Relaxed structures: I-42m Cu2CdSnS4(001) on Cmcm AgCuS(010)

2 cells of Cu2CdSnS4(001) on 2 of AgCuS(010), with [110] along [100]; the film is strained by +3.2% and +0.1% in the plane and −2.4% along its normal. The learned potential PET-MAD placed the film on the substrate, for up to three pairs of terminations. DFT then relaxed up to 6 Å on each side of the interface, with the rest of the substrate held and the rest of the film rigid, and the same atoms of each slab alone.

The interface (28 Ag, 10 Cd, 48 Cu, 68 S and 10 Sn atoms), relaxed in r2SCAN+rVV10:
164
Lattice="7.8679 0 0 0 8.1124 0 0 0 64" pbc="T T F"
S 0.013 6.081 7.522
S 3.947 6.081 7.522
Cu 1.98 6.078 8.579
Cu 5.914 6.078 8.579
Ag 0.013 4.114 8.942
Ag 3.947 4.114 8.942
Ag 0.008 8.044 8.946
Ag 3.942 8.044 8.946
Cu 1.973 2.011 9.473
Cu 5.907 2.011 9.473
S 0.005 2.028 10.228
S 3.939 2.028 10.228
S 1.974 6.084 10.923
S 5.908 6.084 10.923
Cu 0.008 6.078 12.003
Cu 3.942 6.078 12.003
Ag 1.974 4.082 12.325
Ag 5.908 4.082 12.325
Ag 1.966 8.078 12.339
Ag 5.9 8.078 12.339
Cu 3.933 2.024 12.551
Cu 7.867 2.024 12.551
S 1.967 2.028 13.644
S 5.901 2.028 13.644
S 0 6.084 14.281
S 3.934 6.084 14.281
Cu 1.967 6.084 15.366
Cu 5.901 6.084 15.366
Ag 0 0 15.642
Ag 3.934 0 15.642
Ag 0 4.056 15.642
Ag 3.934 4.056 15.642
Cu 1.967 2.028 15.918
Cu 5.901 2.028 15.918
S 0 2.028 17.003
S 3.934 2.028 17.003
S 1.967 6.084 17.64
S 5.901 6.084 17.64
Cu 0 6.084 18.725
Cu 3.934 6.084 18.725
Ag 1.967 0 19.001
Ag 5.901 0 19.001
Ag 1.967 4.056 19.001
Ag 5.901 4.056 19.001
Cu 0 2.028 19.277
Cu 3.934 2.028 19.277
S 1.967 2.028 20.362
S 5.901 2.028 20.362
S 0 6.084 20.999
S 3.934 6.084 20.999
Cu 1.967 6.084 22.084
Cu 5.901 6.084 22.084
Ag 0 0 22.36
Ag 3.934 0 22.36
Ag 0 4.056 22.36
Ag 3.934 4.056 22.36
Cu 1.967 2.028 22.636
Cu 5.901 2.028 22.636
S 0 2.028 23.721
S 3.934 2.028 23.721
S 1.967 6.084 24.358
S 5.901 6.084 24.358
Ag 5.818 3.749 24.939
Ag 2.026 3.965 25.599
Cu 7.833 5.842 25.609
Cu 3.91 6.074 25.576
Ag 1.805 7.949 25.905
Cu 3.902 1.922 25.993
Cu 0.003 2.001 25.996
Ag 6.116 7.943 26.04
S 1.956 1.956 27.026
S 5.881 2.151 26.966
Cu 5.941 4.364 27.569
S 7.832 5.616 27.937
Cu 2.129 5.734 27.858
S 4.298 5.996 27.868
Ag 7.623 7.852 28.795
Ag 3.683 3.905 29.036
Cu 5.669 1.97 29.206
Cu 1.78 1.78 29.263
Ag 4.769 7.521 29.795
Ag 0.825 4.237 29.963
S 7.646 1.765 30.144
S 3.748 1.753 30.24
Cu 7.699 0.094 31.692
Cu 3.96 3.47 31.753
S 6.029 3.981 32.207
S 5.638 7.694 32.236
S 1.865 3.913 32.332
S 1.918 7.876 32.308
Sn 1.81 1.795 33.641
Cd 5.747 1.81 33.574
Sn 5.774 5.802 33.768
Cd 1.825 5.936 33.901
S 3.732 1.797 35.165
S 7.768 1.813 35.169
S 3.903 5.831 35.313
S 7.633 5.879 35.326
Cu 3.799 7.922 36.348
Cu 3.797 3.763 36.366
Cu 7.73 3.792 36.357
Cu 7.726 7.958 36.366
S 5.765 3.759 37.554
S 1.827 3.903 37.553
S 1.831 7.816 37.554
S 5.761 7.96 37.553
Cd 1.83 1.803 39.008
Sn 5.764 1.803 39.02
Sn 1.83 5.859 39.02
Cd 5.764 5.859 39.008
S 3.858 1.804 40.532
S 7.668 1.799 40.533
S 3.734 5.855 40.533
S 7.792 5.86 40.532
Cu 3.796 3.832 41.661
Cu 7.729 3.832 41.66
Cu 3.795 7.888 41.66
Cu 7.73 7.888 41.661
S 1.831 3.759 42.852
S 5.761 3.903 42.851
S 5.765 7.816 42.852
S 1.827 7.96 42.851
Sn 1.83 1.803 44.318
Cd 5.764 1.803 44.306
Cd 1.83 5.859 44.306
Sn 5.764 5.859 44.318
S 3.734 1.799 45.831
S 7.792 1.804 45.831
S 3.858 5.86 45.831
S 7.668 5.855 45.831
Cu 3.795 3.832 46.958
Cu 7.73 3.832 46.959
Cu 3.796 7.888 46.959
Cu 7.729 7.888 46.958
S 1.827 3.903 48.149
S 5.761 7.96 48.149
S 5.765 3.759 48.15
S 1.831 7.816 48.15
Cd 1.83 1.803 49.604
Sn 5.764 1.803 49.616
Sn 1.83 5.859 49.616
Cd 5.764 5.859 49.604
S 3.858 1.804 51.129
S 7.668 1.799 51.129
S 3.734 5.855 51.129
S 7.792 5.86 51.129
Cu 7.734 3.83 52.246
Cu 3.801 7.886 52.246
Cu 3.801 3.831 52.261
Cu 7.735 7.887 52.261
S 1.83 3.756 53.426
S 5.772 3.914 53.425
S 5.764 7.812 53.426
S 1.838 7.97 53.425
Sn 1.826 1.807 54.913
Cd 5.767 1.805 54.911
Cd 1.833 5.861 54.911
Sn 5.76 5.863 54.913
S 3.714 1.716 56.435
S 7.811 1.906 56.44
S 7.648 5.773 56.435
S 3.877 5.962 56.44
Cu 3.786 3.839 56.496
Cu 7.72 7.895 56.496

The strained slab of I-42m Cu2CdSnS4(001) alone (10 Cd, 20 Cu, 40 S and 10 Sn atoms), relaxed in r2SCAN+rVV10:
80
Lattice="7.8679 0 0 0 8.1124 0 0 0 38.4" pbc="T T F"
Cu 3.792 3.833 7.009
Cu 7.726 7.889 7.011
S 1.676 3.73 7.09
S 5.908 3.934 7.089
S 5.611 7.786 7.091
S 1.975 7.99 7.09
Sn 1.826 1.804 8.594
Cd 5.76 1.804 8.553
Cd 1.827 5.86 8.553
Sn 5.76 5.859 8.594
S 3.733 1.802 10.11
S 7.787 1.803 10.11
S 3.853 5.86 10.11
S 7.667 5.858 10.11
Cu 3.793 3.83 11.225
Cu 7.727 3.83 11.229
Cu 3.793 7.887 11.229
Cu 7.727 7.887 11.225
S 5.763 3.759 12.421
S 1.824 3.902 12.421
S 1.829 7.815 12.421
S 5.758 7.959 12.421
Cd 1.827 1.802 13.875
Sn 5.761 1.802 13.887
Sn 1.827 5.858 13.887
Cd 5.761 5.858 13.875
S 3.855 1.803 15.4
S 7.666 1.798 15.4
S 3.732 5.854 15.4
S 7.789 5.86 15.4
Cu 3.793 3.831 16.528
Cu 7.726 3.831 16.527
Cu 3.792 7.887 16.527
Cu 7.727 7.887 16.528
S 1.829 3.759 17.719
S 5.758 3.902 17.718
S 5.763 7.815 17.719
S 1.824 7.959 17.718
Sn 1.827 1.802 19.186
Cd 5.761 1.802 19.173
Cd 1.827 5.858 19.173
Sn 5.761 5.858 19.186
S 3.732 1.798 20.698
S 7.789 1.803 20.698
S 3.855 5.86 20.698
S 7.666 5.854 20.698
Cu 3.792 3.831 21.825
Cu 7.727 3.831 21.826
Cu 3.793 7.887 21.826
Cu 7.726 7.887 21.825
S 5.763 3.759 23.017
S 1.824 3.902 23.016
S 1.829 7.815 23.017
S 5.758 7.959 23.016
Cd 1.827 1.802 24.471
Sn 5.761 1.802 24.483
Sn 1.827 5.858 24.483
Cd 5.761 5.858 24.471
S 3.855 1.803 25.996
S 7.666 1.798 25.996
S 3.732 5.854 25.996
S 7.789 5.86 25.996
Cu 3.799 3.83 27.128
Cu 7.732 3.829 27.114
Cu 3.798 7.885 27.114
Cu 7.732 7.886 27.128
S 1.827 3.755 28.293
S 5.769 3.913 28.292
S 5.761 7.811 28.293
S 1.835 7.969 28.292
Sn 1.824 1.806 29.78
Cd 5.764 1.804 29.778
Cd 1.831 5.86 29.778
Sn 5.758 5.862 29.78
S 3.711 1.716 31.302
S 7.808 1.905 31.307
S 7.645 5.772 31.302
S 3.874 5.961 31.307
Cu 3.783 3.838 31.364
Cu 7.717 7.894 31.364
